Relaxed point defects in In3GeCdN5 (P21)

Each is one defect in a periodic cell, named by the atoms that it adds and removes. Nearby atoms may have rearranged, and its site needn't be the most stable one. Unless it was free, the lattice is the bulk crystal's, which may come from another functional.

Cd in place of one In atom (Cd9Ge8In23N40, charge -1), relaxed in r2SCAN:
80
Lattice="7.0125 -5.6111 -0.0002 7.0125 5.6111 -0.0002 -1.7525 0 14.8222" pbc="T T T"
In 3.496 -2.857 1.019
In 7.026 -2.861 1.022
N 3.734 -0.702 1.033
N 6.79 -0.698 1.033
N 10.742 -0.701 1.04
In 3.492 2.757 1.015
In 7.028 2.776 1.014
N 6.792 4.891 1.102
N 5.257 -3.781 1.805
N 5.26 1.834 1.788
Cd 1.742 -0.056 1.934
Cd 8.764 -0.053 1.943
Ge 5.264 -0.035 1.898
Ge 12.283 -0.047 1.915
N 8.77 -3.394 2.183
N 8.769 2.212 2.18
N 5.258 -0.562 3.718
N 12.259 -0.559 3.745
Cd 5.251 -2.844 3.863
Cd 5.251 2.775 3.851
Ge 8.761 -2.824 3.97
N 1.739 -0.956 4.025
N 8.744 -0.956 4.02
Ge 8.76 2.789 3.967
N 7.211 -3.479 4.834
In 0.009 -0.026 4.849
In 3.481 -0.018 4.807
In 7.018 -0.022 4.846
In 10.486 -0.016 4.812
N 3.295 2.14 4.845
N 7.208 2.135 4.828
N 10.304 2.142 4.847
N 10.533 -0.655 6.849
In 3.473 -2.799 6.897
In 7.04 -2.804 6.877
N -0.013 -0.645 6.929
N 3.524 -0.65 6.851
N 6.991 -0.647 6.92
In 3.473 2.807 6.898
In 7.035 2.81 6.872
N 5.271 -3.452 7.889
In 1.782 -0.002 7.936
In 5.232 0.001 7.949
In 8.789 0.006 7.914
In 12.242 0.002 7.942
N 5.272 2.158 7.89
N 8.744 -3.464 7.97
N 8.741 2.157 7.965
N 8.958 -0.681 9.939
In 5.249 -2.841 9.978
In 8.787 -2.835 10.021
N 1.958 -0.67 9.982
N 5.06 -0.682 9.984
In 5.253 2.782 9.976
In 8.782 2.785 10.017
N 5.053 4.936 9.973
N 3.514 -3.775 10.783
Ge 10.5 -0.038 10.837
N 3.526 1.84 10.793
Ge 3.511 -0.026 10.852
Cd 7.026 -0.052 10.958
Cd -0.018 -0.044 10.999
N 7.009 -3.367 11.112
N 7.009 2.218 11.099
N 3.519 -0.592 12.639
N 10.454 -0.637 12.585
Cd 3.525 -2.879 12.866
Ge 7.011 -2.823 12.933
Cd 3.539 2.754 12.873
Ge 7.036 2.758 12.922
N 0.074 -1.011 13.013
N 7.034 -0.95 13.03
N 5.483 -3.409 13.804
In 1.775 -0.051 13.793
In 5.256 -0.062 13.797
In 8.813 -0.057 13.796
Cd 12.253 -0.034 13.783
N 1.539 2.108 13.791
N 5.508 2.085 13.802
N 8.565 2.088 13.8

Ge in place of one N atom (Cd8Ge9In24N39, charge +1, atomic moments summing to 1.3 μB), relaxed in r2SCAN:
80
Lattice="7.0125 -5.6111 -0.0002 7.0125 5.6111 -0.0002 -1.7525 0 14.8222" pbc="T T T"
In 3.5 -2.876 1.019
In 7.067 -2.824 1.019
N 3.701 -0.688 1.006
N 6.719 -0.712 0.972
In 3.392 2.33 0.982
In 6.976 2.813 0.994
N 6.83 4.961 1.027
Ge 10.49 -0.709 1.087
N 5.31 -3.681 1.841
N 5.271 1.8 1.801
Ge 5.236 -0.079 1.902
Cd 1.751 -0.165 2.013
Cd 8.363 0.145 2.149
Ge 12.449 0.072 2.056
N 8.698 -3.497 2.235
N 8.732 2.327 2.181
N 5.283 -0.561 3.721
N 12.395 -0.521 3.837
Cd 5.274 -2.824 3.931
Cd 5.28 2.806 3.851
Ge 8.774 -2.831 3.992
N 8.758 -0.955 4.039
Ge 8.774 2.805 4.014
N 1.774 -0.95 4.085
In 3.52 0.005 4.83
In 10.532 -0.024 4.81
N 7.218 2.129 4.839
N 10.32 2.125 4.84
N 3.329 2.161 4.83
N 7.235 -3.451 4.875
In 7.015 -0.023 4.919
In 0.096 0.01 4.967
N 10.557 -0.657 6.844
In 3.489 -2.805 6.894
In 7.062 -2.798 6.916
N 3.542 -0.658 6.852
In 3.493 2.811 6.895
In 7.056 2.802 6.891
N 0.029 -0.664 6.997
N 7.018 -0.648 6.963
N 5.28 -3.462 7.881
In 5.237 0.007 7.939
In 8.83 0.004 7.924
In 12.265 -0.001 7.932
N 5.284 2.153 7.884
In 1.821 -0.006 7.96
N 1.764 2.141 7.973
N 8.767 2.147 7.973
In 5.247 -2.839 9.946
In 8.802 -2.84 10.01
N 1.972 -0.685 10.001
N 5.042 -0.691 9.959
N 8.991 -0.682 9.97
In 5.252 2.773 9.953
In 8.796 2.774 10.014
N 5.082 4.923 9.963
N 3.532 -3.778 10.797
Ge 3.519 -0.025 10.841
Cd 6.992 -0.042 10.833
Ge 10.555 -0.031 10.8
N 3.536 1.84 10.803
Cd 0.009 -0.046 10.927
N 7.005 -3.391 11.066
N 7.007 2.226 11.097
N 3.529 -0.601 12.627
N 10.547 -0.605 12.598
Cd 3.557 -2.848 12.84
Ge 7 -2.861 12.867
N 6.957 -0.987 12.898
Cd 3.499 2.743 12.861
Ge 6.976 2.786 12.895
N -0.044 -0.968 13.009
In 8.716 0.053 13.444
In 1.766 -0.141 13.723
N 1.516 2.02 13.703
N 8.55 2.177 13.749
N 5.499 -3.49 13.801
In 5.256 -0.04 13.767
In 12.244 -0.016 13.789
N 5.477 2.107 13.801

Ge in place of one N atom (Cd8Ge9In24N39, charge +3), loosely relaxed in r2SCAN:
80
Lattice="7.0125 -5.6111 -0.0002 7.0125 5.6111 -0.0002 -1.7525 0 14.8222" pbc="T T T"
In 3.492 -2.858 1.002
In 7.027 -2.853 1.011
N 3.707 -0.71 0.996
N 6.789 -0.704 1.032
N 10.74 -0.693 1.006
In 3.496 2.773 0.975
In 7.027 2.779 1.022
N 6.795 4.926 1.034
N 5.257 -3.776 1.79
Ge 5.234 -0.031 1.822
N 5.254 1.836 1.752
Cd 8.779 -0.073 1.893
Cd 1.77 -0.043 1.906
Ge 12.261 -0.032 1.863
N 8.791 -3.389 2.146
N 8.76 2.188 2.164
N 5.206 -0.552 3.642
N 12.212 -0.625 3.674
Cd 5.259 -2.841 3.826
Cd 5.205 2.727 3.805
Ge 8.763 -2.858 3.926
Ge 8.788 2.759 3.929
N 1.795 -0.996 4.016
N 8.721 -0.988 4.043
In -0.008 -0.154 4.64
In 7.006 0.047 4.571
N 7.223 -3.611 4.698
In 10.479 -0.056 4.777
In 3.48 0.02 4.777
N 10.314 2.093 4.799
N 7.212 2.159 4.848
N 3.274 2.157 4.885
Ge 5.584 -1.565 6.566
In 7.298 -3.677 6.787
N 3.842 -0.764 6.831
In 7.036 2.965 6.842
In 3.302 -3.094 6.858
N 10.422 -0.497 6.905
N 0.085 -0.412 6.92
In 3.478 2.921 6.892
N 5.351 -3.226 7.749
N 5.29 2.425 7.932
In 2.072 -0.145 8.044
In 8.59 0.014 8.039
In 12.211 -0.037 7.976
N 1.914 2.037 8.035
N 8.641 2.219 8.033
In 5.54 0.363 8.282
In 5.275 -2.747 9.98
N 9.006 -0.661 10.022
N 12.113 -0.566 10.006
In 8.819 -2.813 10.06
N 2.011 -0.668 10.069
N 5.081 -0.616 10.084
In 8.782 2.806 10.113
In 5.258 2.911 10.099
N 3.559 -3.72 10.754
N 3.555 1.884 10.831
Ge 3.541 0.023 10.946
Ge 10.545 0.033 10.873
Cd 0.047 0.031 10.996
N 7.015 -3.321 11.088
Cd 7.071 -0.024 11.065
N 7.005 2.25 11.134
N 10.543 -0.558 12.644
N 3.523 -0.577 12.699
Cd 3.539 -2.842 12.879
Ge 7.017 -2.823 12.928
Cd 3.525 2.783 12.915
Ge 7.018 2.789 12.95
N 0.002 -0.957 13.025
N 7.026 -0.964 13.083
N 5.496 -3.497 13.792
In 1.763 -0.036 13.788
In 5.264 -0.022 13.822
In 8.804 -0.024 13.789
In 12.276 -0.029 13.801
N 1.539 2.112 13.765
N 5.496 2.123 13.814
N 8.565 2.122 13.777

Ge in place of one N atom (Cd8Ge9In24N39, charge +5), loosely relaxed in r2SCAN:
80
Lattice="7.0125 -5.6111 -0.0002 7.0125 5.6111 -0.0002 -1.7525 0 14.8222" pbc="T T T"
N 3.505 -0.793 0.928
In 6.974 -2.875 1.038
N 10.86 -0.791 0.98
In 3.489 2.685 0.98
In 10.405 2.655 1.029
In 6.992 2.827 0.965
N 6.717 -0.695 1.097
N 6.825 4.946 1.052
Cd 8.923 -0.236 1.63
Ge 4.995 -0.156 1.74
N 5.196 -3.778 1.826
N 5.286 1.753 1.834
Ge 12.305 -0.025 1.89
Cd 1.701 0.011 2.017
N 8.752 -3.271 2.233
N 8.594 2.032 2.322
In 6.956 0.63 3.288
N 5.166 -0.525 3.586
N 12.303 -0.593 3.709
Cd 5.323 -2.737 3.849
Cd 4.935 2.865 3.771
Ge 8.7 -2.791 4.035
N 1.747 -1.021 4.066
Ge 8.902 2.751 4.064
N 8.605 -0.841 4.222
In 0.029 -0.057 4.846
In 3.504 -0.001 4.827
In 10.614 0.072 4.792
N 7.178 -3.49 4.855
N 3.213 2.162 4.91
N 10.458 2.187 4.883
N 7.523 1.728 5.101
Ge 7.806 -0.083 5.781
N 10.494 -0.608 6.834
In 7.032 -3.034 6.908
In 3.499 -2.77 6.943
N 3.53 -0.633 6.858
In 3.457 2.842 6.943
N 6.99 4.967 6.924
In 7.028 2.827 6.966
N 5.274 -3.425 7.945
N 5.264 2.171 7.923
N 8.745 -3.443 8.013
In 1.766 -0.016 7.977
In 12.261 -0.002 7.983
N 8.758 2.194 8.029
In 5.013 0.095 8.126
In 9.063 0.125 8.248
N 1.965 -0.668 10.006
N 5.043 4.923 9.984
In 5.246 -2.86 10.057
In 8.772 -2.884 10.094
N 5.073 -0.711 10.051
N 8.977 -0.734 10.12
In 5.253 2.784 10.052
In 8.778 2.809 10.118
N 3.507 -3.801 10.826
N 3.532 1.813 10.814
Ge 3.503 -0.041 10.906
Ge 10.557 -0.048 10.932
Cd -0.018 -0.053 10.964
Cd 7.005 -0.069 11.047
N 7.001 2.186 11.131
N 6.995 -3.399 11.161
N 3.497 -0.644 12.675
N 10.566 -0.648 12.685
Cd 3.497 -2.902 12.914
Cd 3.508 2.707 12.884
Ge 6.986 2.724 12.933
Ge 6.998 -2.867 12.968
N -0.05 -1.027 12.997
N 7.009 -1.006 13.13
In 1.702 -0.101 13.698
In 8.821 -0.078 13.739
N 5.472 -3.519 13.844
In 5.221 -0.07 13.804
In 12.283 -0.045 13.804
N 1.528 2.045 13.8
N 5.471 2.064 13.828
N 8.513 2.054 13.816

Ge in place of one N atom (Cd8Ge9In24N39, charge -1), relaxed in r2SCAN:
80
Lattice="7.0125 -5.6111 -0.0002 7.0125 5.6111 -0.0002 -1.7525 0 14.8222" pbc="T T T"
In 3.505 -2.834 1.006
In 7.035 -2.822 1.019
N 3.703 -0.689 0.975
N 6.782 -0.677 0.986
N 10.764 -0.678 0.982
In 3.488 2.794 0.998
In 7.033 2.776 1.038
N 6.799 4.922 1.036
N 5.247 1.846 1.744
N 5.268 -3.76 1.761
Ge 5.228 -0.027 1.826
Cd 1.761 -0.033 1.945
Cd 8.787 -0.04 1.871
Ge 12.277 -0.018 1.886
N 8.778 -3.395 2.133
N 8.788 2.217 2.148
N 5.218 -0.581 3.605
N 12.25 -0.561 3.684
Cd 5.214 2.785 3.835
Cd 5.293 -2.855 3.874
Ge 8.76 -2.853 3.936
N 8.785 -0.981 3.898
Ge 8.804 2.805 3.94
N 1.802 -0.951 3.976
In 7.023 0.043 4.596
N 7.236 -3.611 4.747
N 7.211 2.212 4.732
In 0.022 -0.145 4.812
In 3.522 -0.021 4.828
In 10.474 -0.038 4.806
N 3.295 2.137 4.827
N 10.325 2.125 4.827
N 10.59 -0.677 6.827
In 7.041 -3.106 6.86
In 3.558 -2.805 6.881
N 3.454 -0.674 6.851
In 7.031 2.656 6.865
In 3.388 2.812 6.889
N 6.995 4.85 6.884
Ge 6.969 -0.651 6.959
N 5.241 -3.637 7.919
In 1.728 -0.169 7.96
In 12.284 -0.167 7.965
N 1.763 1.969 8
N 5.194 2.292 7.952
N 8.814 2.277 8.008
In 4.981 0.144 8.102
In 9.014 0.122 8.051
In 5.238 -2.832 9.915
In 8.789 -2.831 9.968
In 5.237 2.793 10.043
N 1.925 -0.679 10.062
N 4.983 -0.685 10.086
N 9.046 -0.678 10.061
In 8.791 2.785 10.073
N 5.088 4.935 10.057
N 3.54 -3.757 10.841
N 3.497 1.852 10.848
Cd 7.016 -0.071 10.898
Ge 3.458 -0.015 10.925
Ge 10.569 -0.012 10.917
Cd -0.002 0.017 10.979
N 7 -3.323 11.088
N 7.004 2.214 11.131
N 3.477 -0.572 12.708
N 10.546 -0.572 12.701
Cd 3.526 -2.832 12.885
Ge 7.004 -2.808 12.901
Cd 3.506 2.781 12.891
Ge 7.008 2.781 12.929
N -0.015 -0.961 13.036
N 7.012 -0.941 13.021
N 5.495 -3.483 13.798
In 1.732 -0.009 13.788
In 5.248 -0.015 13.774
In 8.78 -0.016 13.771
In 12.271 -0.019 13.828
N 1.517 2.139 13.776
N 5.485 2.129 13.811
N 8.546 2.128 13.785

Ge in place of one N atom (Cd8Ge9In24N39, charge +2, atomic moments summing to 2.1 μB), relaxed in r2SCAN:
80
Lattice="7.0125 -5.6111 -0.0002 7.0125 5.6111 -0.0002 -1.7525 0 14.8222" pbc="T T T"
In 3.485 -2.858 1.011
In 7.065 -2.815 1.001
N 3.704 -0.677 1.004
N 6.727 -0.707 0.974
In 3.408 2.307 0.996
In 6.979 2.8 0.994
N 6.812 4.954 1.015
Ge 10.489 -0.709 1.055
N 5.297 -3.682 1.836
N 5.281 1.796 1.816
Ge 5.241 -0.082 1.91
Cd 1.757 -0.159 2.013
Ge 12.505 0.101 2.074
N 8.692 -3.486 2.225
Cd 8.365 0.147 2.166
N 8.733 2.327 2.181
N 5.272 -0.565 3.724
N 12.361 -0.532 3.813
Cd 5.259 -2.817 3.945
Cd 5.272 2.786 3.868
Ge 8.762 -2.835 3.993
N 8.743 -0.961 4.042
Ge 8.765 2.803 4.016
N 1.758 -0.948 4.076
In 3.509 0.003 4.836
In 10.505 -0.02 4.823
N 7.212 2.127 4.838
N 10.311 2.127 4.841
N 3.315 2.157 4.828
N 7.219 -3.465 4.864
In 7.002 -0.025 4.928
In 0.084 0.001 4.97
N 10.55 -0.663 6.846
In 3.483 -2.811 6.901
In 7.055 -2.803 6.914
N 3.535 -0.665 6.854
In 3.489 2.805 6.897
In 7.05 2.792 6.896
N 0.019 -0.673 6.987
N 7.014 -0.656 6.965
N 5.277 -3.467 7.881
In 5.234 0 7.942
In 8.823 0 7.929
In 12.259 -0.004 7.93
N 5.278 2.145 7.884
In 1.814 -0.01 7.958
N 1.757 2.135 7.968
N 8.761 2.141 7.974
In 5.251 -2.845 9.945
In 8.806 -2.841 10.003
N 1.975 -0.687 10
N 5.054 -0.694 9.971
N 8.992 -0.684 9.979
In 5.256 2.77 9.951
In 8.797 2.772 10.012
N 5.093 4.921 9.959
N 3.534 -3.78 10.795
Ge 3.523 -0.022 10.837
Cd 6.998 -0.045 10.845
Ge 10.565 -0.032 10.79
N 3.538 1.841 10.799
Cd 0.015 -0.04 10.922
N 7.011 -3.378 11.076
N 7.01 2.221 11.101
N 3.54 -0.595 12.625
N 10.564 -0.61 12.587
Cd 3.569 -2.836 12.825
Ge 7.014 -2.866 12.879
Cd 3.505 2.744 12.852
Ge 6.979 2.793 12.892
N -0.035 -0.961 13.009
N 6.987 -0.983 12.953
In 8.753 0.092 13.408
In 1.776 -0.137 13.715
N 1.53 2.029 13.718
N 8.56 2.195 13.747
N 5.503 -3.489 13.799
In 5.254 -0.025 13.768
In 12.254 -0.01 13.77
N 5.482 2.116 13.802

Ge in place of one N atom (Cd8Ge9In24N39, charge +4, atomic moments summing to 0.6 μB), loosely relaxed in r2SCAN:
80
Lattice="7.0125 -5.6111 -0.0002 7.0125 5.6111 -0.0002 -1.7525 0 14.8222" pbc="T T T"
N 3.496 -0.785 0.906
In 6.962 -2.876 1.039
N 10.835 -0.784 0.982
In 3.481 2.689 0.997
In 10.384 2.66 1.046
In 6.978 2.803 0.985
N 6.707 -0.7 1.071
N 6.801 4.932 1.051
Ge 4.991 -0.157 1.726
Cd 8.905 -0.236 1.683
N 5.183 -3.784 1.816
N 5.265 1.747 1.835
Ge 12.284 -0.033 1.904
Cd 1.685 0.005 2.015
N 8.737 -3.263 2.238
N 8.576 2.017 2.336
In 6.923 0.548 3.347
N 5.113 -0.576 3.552
N 12.269 -0.591 3.719
Cd 4.982 2.845 3.818
Cd 5.287 -2.777 3.862
Ge 8.677 -2.79 4.05
N 1.72 -1.039 4.056
Ge 8.854 2.726 4.088
N 8.547 -0.85 4.295
In 3.483 -0.014 4.813
N 7.159 -3.515 4.852
In 0.007 -0.071 4.862
In 10.56 0.029 4.853
N 3.203 2.153 4.904
N 10.41 2.154 4.903
N 7.399 1.761 5.087
Ge 7.661 -0.087 5.896
N 3.556 -0.622 6.848
In 7.023 -2.942 6.888
In 3.521 -2.757 6.947
N 10.675 -0.667 6.864
N 0.045 -0.638 6.939
In 3.504 2.814 6.949
In 7.059 2.842 6.998
N 5.304 2.139 7.944
N 5.292 -3.424 7.954
N 8.746 -3.414 7.988
In 1.818 0.014 7.968
In 5.158 0.035 8.025
In 12.345 0.004 8.009
N 8.8 2.217 8.045
In 9.111 0.109 8.12
N 1.975 -0.658 9.999
N 5.086 -0.692 10.012
In 5.262 2.778 10.049
N 5.068 4.925 10.009
In 5.255 -2.842 10.055
In 8.781 -2.845 10.064
N 8.998 -0.695 10.052
In 8.794 2.809 10.113
N 3.526 -3.783 10.842
N 3.526 1.832 10.808
Ge 3.519 -0.025 10.872
Ge 10.558 -0.033 10.909
Cd 7.031 -0.063 11.004
Cd 0.004 -0.04 10.964
N 7.013 2.194 11.137
N 7.014 -3.382 11.155
N 3.505 -0.627 12.651
N 10.546 -0.635 12.67
Cd 3.495 -2.888 12.918
Cd 3.5 2.718 12.875
Ge 6.985 2.732 12.936
Ge 7 -2.86 12.963
N -0.056 -1.019 13
N 7.008 -0.996 13.102
In 1.705 -0.09 13.68
In 8.807 -0.07 13.744
N 5.474 -3.519 13.841
In 5.227 -0.063 13.788
In 12.267 -0.049 13.801
N 1.527 2.056 13.806
N 5.465 2.075 13.828
N 8.508 2.065 13.826

Ge in place of one Cd atom (Cd7Ge9In24N40, charge +2), loosely relaxed in r2SCAN:
80
Lattice="7.0125 -5.6111 -0.0002 7.0125 5.6111 -0.0002 -1.7525 0 14.8222" pbc="T T T"
In 3.498 -2.858 1.006
In 7.042 -2.836 1.018
N 3.846 -0.719 1.011
In 3.473 2.773 1.011
In 7.016 2.757 1.013
N 6.671 4.893 1.009
N 7.067 -0.574 1.169
N 10.458 -0.574 1.176
N 5.261 -3.746 1.787
N 5.252 1.864 1.787
Cd 1.749 -0.064 1.881
Ge 5.313 0.006 1.949
Ge 8.759 -0.036 2.032
Ge 12.221 0.007 1.95
N 8.765 -3.423 2.14
N 8.764 1.921 2.187
N 5.272 -0.551 3.73
N 12.265 -0.55 3.73
N 8.756 -0.851 3.761
Cd 5.247 -2.832 3.884
Ge 8.761 -2.827 3.904
N 1.737 -1.027 3.906
Cd 5.256 2.779 3.884
Ge 8.761 2.715 3.994
N 7.231 -3.444 4.794
In 0.043 -0.027 4.829
In 3.451 -0.025 4.786
In 10.513 -0.018 4.845
N 7.202 2.118 4.832
N 10.316 2.125 4.844
N 3.274 2.17 4.804
In 7.009 -0.026 4.881
N 10.508 -0.689 6.839
N 3.511 -0.649 6.821
In 3.472 -2.8 6.911
In 7.041 -2.841 6.883
N 7.018 -0.68 6.906
N -0.011 -0.643 6.898
In 3.465 2.771 6.901
In 7.036 2.81 6.889
N 5.265 -3.473 7.881
In 1.78 -0.02 7.948
In 5.235 -0.016 7.927
In 8.791 -0.007 7.947
In 12.234 -0.018 7.937
N 5.271 2.141 7.881
N 1.731 2.126 7.975
N 8.742 2.144 7.971
In 5.251 -2.848 9.965
In 8.787 -2.845 10.019
N 1.969 -0.683 10.005
N 5.065 -0.687 9.974
N 8.971 -0.684 9.991
In 5.247 2.77 9.962
In 8.787 2.772 10.021
N 5.053 4.93 9.993
N 3.523 -3.771 10.811
N 3.527 1.84 10.81
Ge 3.528 -0.025 10.85
Cd 7.014 -0.038 10.939
Ge 10.513 -0.025 10.855
Cd 0.002 -0.053 10.962
N 7.006 -3.383 11.118
N 7.003 2.249 11.121
N 3.539 -0.581 12.668
N 10.494 -0.581 12.672
Cd 3.509 -2.849 12.853
Ge 7.01 -2.835 12.916
Cd 3.522 2.761 12.853
Ge 7.009 2.791 12.923
N 7.015 -0.968 13.03
N 0.003 -0.95 13.085
N 5.481 -3.478 13.816
In 1.793 -0.02 13.78
In 5.284 -0.018 13.78
In 8.746 -0.018 13.781
In 12.24 -0.019 13.782
N 1.537 2.135 13.805
N 5.49 2.122 13.813
N 8.539 2.125 13.802

Ge in place of one In atom (Cd8Ge9In23N40, charge +1), relaxed in r2SCAN:
80
Lattice="7.0125 -5.6111 -0.0002 7.0125 5.6111 -0.0002 -1.7525 0 14.8222" pbc="T T T"
In 3.489 -2.86 1.015
In 7.035 -2.849 1.036
N 3.725 -0.701 1.029
N 6.799 -0.696 1.034
N 10.75 -0.692 1.006
In 3.491 2.762 1.017
In 7.031 2.763 1.031
N 6.799 4.919 1.014
N 5.261 -3.775 1.785
N 5.259 1.834 1.78
Ge 5.262 -0.036 1.898
Ge 12.28 -0.034 1.887
Cd 1.752 -0.056 1.98
Cd 8.778 -0.057 1.974
N 8.774 -3.388 2.199
N 8.766 2.222 2.195
N 5.253 -0.556 3.724
N 12.267 -0.581 3.706
Cd 5.246 -2.836 3.85
Cd 5.246 2.746 3.852
Ge 8.764 -2.83 3.994
Ge 8.752 2.782 3.99
N 1.71 -0.957 4.079
N 8.77 -0.957 4.078
N 7.2 -3.489 4.839
In 3.479 -0.025 4.834
In 10.526 -0.014 4.823
N 10.308 2.13 4.849
In -0.033 -0.024 4.863
In 7.015 -0.03 4.864
N 3.297 2.143 4.877
N 7.201 2.137 4.858
In 7.021 -2.854 6.882
In 3.463 -2.848 6.899
N 3.495 -0.699 6.878
N 6.997 -0.698 6.944
N 10.701 -0.581 6.949
In 3.492 2.824 6.913
In 7.002 2.825 6.886
N 6.8 5.031 7.049
N 5.255 -3.684 7.894
In 1.755 0.006 7.949
In 5.222 -0.011 7.946
In 8.791 0.001 7.933
Ge 12.219 0.014 7.926
N 5.264 2.127 7.881
N 8.749 -3.453 7.966
N 8.716 2.156 7.965
N 12.085 -0.594 9.755
In 5.257 2.801 9.927
In 5.259 -2.868 9.971
In 8.795 -2.837 10.023
N 1.971 -0.667 9.983
N 5.069 -0.715 9.971
N 8.978 -0.677 9.963
In 8.781 2.792 10.015
N 3.517 -3.753 10.787
Ge 3.531 -0.027 10.843
Ge 10.527 0.001 10.781
N 3.55 1.849 10.778
Cd 0.009 -0.042 10.937
Cd 7.011 -0.034 10.95
N 7.014 -3.382 11.103
N 6.991 2.259 11.09
N 3.524 -0.579 12.639
N 10.578 -0.601 12.563
Cd 3.528 -2.849 12.868
Ge 7.02 -2.838 12.921
Cd 3.534 2.737 12.863
Ge 7.015 2.772 12.916
N 0.012 -0.965 13.003
N 7.036 -0.966 13.022
N 5.496 -3.496 13.804
In 8.823 -0.05 13.762
In 1.779 -0.043 13.794
In 5.268 -0.044 13.804
In 12.277 -0.037 13.787
N 1.544 2.114 13.784
N 5.499 2.109 13.807
N 8.555 2.107 13.776

In in place of one N atom (Cd8Ge8In25N39, charge +2), loosely relaxed in r2SCAN:
80
Lattice="7.0125 -5.6111 -0.0002 7.0125 5.6111 -0.0002 -1.7525 0 14.8222" pbc="T T T"
In 3.497 -2.857 0.996
In 7.03 -2.849 1.007
N 3.693 -0.713 0.971
N 6.783 -0.703 1.016
N 10.754 -0.695 0.985
In 3.493 2.777 0.969
In 7.033 2.775 1.029
N 6.805 4.922 1.045
N 5.25 1.839 1.735
N 5.261 -3.779 1.773
Ge 5.217 -0.03 1.795
Cd 8.789 -0.064 1.851
Cd 1.779 -0.044 1.924
Ge 12.263 -0.036 1.863
N 8.79 -3.399 2.132
N 8.775 2.194 2.163
N 5.19 -0.55 3.597
N 12.209 -0.623 3.672
Cd 5.274 -2.838 3.811
Cd 5.202 2.723 3.8
Ge 8.773 -2.854 3.913
N 8.773 -0.981 3.945
Ge 8.819 2.768 3.935
N 1.823 -0.987 4.015
In 7.042 0.064 4.481
In 0.001 -0.18 4.625
N 7.236 -3.629 4.692
In 3.51 0.013 4.82
In 10.475 -0.036 4.793
N 10.341 2.117 4.821
N 7.226 2.175 4.811
N 3.278 2.158 4.874
In 5.961 -1.438 6.539
In 7.286 -3.804 6.811
In 7.056 2.921 6.84
In 3.43 -2.944 6.88
N 3.832 -0.677 6.888
N 0.053 -0.465 6.901
N 10.363 -0.531 6.898
In 3.434 2.916 6.891
N 5.368 -3.392 7.823
N 5.274 2.489 7.937
In 12.152 -0.075 7.979
N 1.908 1.991 8.05
N 8.717 2.288 8.01
In 2.037 -0.196 8.057
In 8.561 0.08 8.059
In 5.34 0.424 8.359
In 5.265 -2.793 9.965
In 8.815 -2.812 10.048
N 9.005 -0.662 10.039
N 12.101 -0.565 10.029
N 1.975 -0.674 10.1
N 5.039 -0.659 10.127
In 8.778 2.795 10.112
In 5.254 2.93 10.123
N 3.544 -3.72 10.794
N 3.55 1.874 10.832
Ge 10.534 0.032 10.887
Cd 0.026 0.041 10.993
Ge 3.508 0.008 10.967
Cd 7.048 -0.047 11.039
N 7.013 -3.316 11.095
N 6.998 2.233 11.138
N 3.501 -0.572 12.725
N 10.538 -0.569 12.659
Cd 3.534 -2.834 12.886
Ge 7.005 -2.818 12.924
Cd 3.516 2.778 12.914
Ge 7.013 2.786 12.948
N -0.016 -0.96 13.02
N 7.015 -0.959 13.081
N 5.49 -3.501 13.793
In 1.734 -0.027 13.782
In 5.255 -0.017 13.815
In 8.795 -0.024 13.777
In 12.267 -0.032 13.813
N 1.529 2.118 13.76
N 5.49 2.125 13.817
N 8.557 2.12 13.775

In in place of one N atom (Cd8Ge8In25N39, charge +4), loosely relaxed in r2SCAN:
80
Lattice="7.0125 -5.6111 -0.0002 7.0125 5.6111 -0.0002 -1.7525 0 14.8222" pbc="T T T"
N 10.923 -0.808 0.949
In 7.001 2.85 0.946
In 6.992 -2.894 1.038
N 3.573 -0.796 1.001
In 10.418 2.645 1.041
In 3.552 2.662 1.023
N 6.751 -0.707 1.11
N 6.833 4.964 1.057
Cd 8.998 -0.357 1.651
N 5.214 -3.77 1.84
Ge 5.057 -0.158 1.828
Ge 12.316 -0.023 1.927
N 5.326 1.75 1.879
Cd 1.72 0.021 2.008
N 8.775 -3.289 2.208
N 8.637 2.107 2.282
In 7.098 0.692 3.155
N 5.291 -0.498 3.736
N 12.25 -0.542 3.744
Cd 5.262 -2.779 3.885
Ge 8.717 -2.763 4.006
Cd 5.149 2.856 3.951
N 1.747 -0.928 4.061
N 8.589 -0.842 4.111
Ge 8.816 2.837 4.067
In 3.495 0.045 4.848
In 10.468 0.04 4.818
N 7.185 -3.452 4.854
In -0.004 -0.014 4.861
N 7.234 2.023 4.902
N 3.237 2.201 4.887
N 10.351 2.184 4.883
In 7.155 -0.257 5.73
In 7.028 -3.059 6.939
In 3.481 -2.778 6.938
N -0.008 -0.607 6.94
N 3.524 -0.632 6.871
N 10.523 -0.645 6.853
In 3.468 2.816 6.945
In 7.023 2.86 6.936
N 5.278 2.151 7.918
N 5.25 -3.446 7.952
N 8.755 -3.447 8.029
In 1.787 -0.01 7.996
In 12.248 -0.011 7.986
N 8.731 2.158 7.996
In 5.121 0.035 8.065
In 9.005 0.067 8.146
N 1.972 -0.698 10.016
N 5.081 -0.716 10.037
In 5.258 2.761 10.031
N 5.063 4.908 9.993
In 5.256 -2.867 10.055
In 8.784 -2.873 10.099
N 8.975 -0.719 10.083
In 8.784 2.77 10.082
N 3.516 -3.802 10.832
N 3.535 1.804 10.819
Ge 3.516 -0.053 10.893
Ge 10.56 -0.052 10.9
Cd 0 -0.072 10.977
Cd 7.01 -0.078 11.041
N 7.009 2.185 11.133
N 7.009 -3.411 11.17
N 10.566 -0.657 12.662
N 3.509 -0.64 12.678
Cd 3.501 -2.898 12.904
Cd 3.508 2.698 12.88
Ge 6.999 2.72 12.935
Ge 7.014 -2.88 12.98
N -0.027 -1.028 13.035
N 7.018 -1.014 13.131
In 1.73 -0.108 13.744
In 8.831 -0.081 13.731
N 5.474 -3.524 13.838
In 5.233 -0.075 13.818
In 12.277 -0.049 13.796
N 1.541 2.037 13.828
N 5.477 2.061 13.821
N 8.526 2.053 13.821
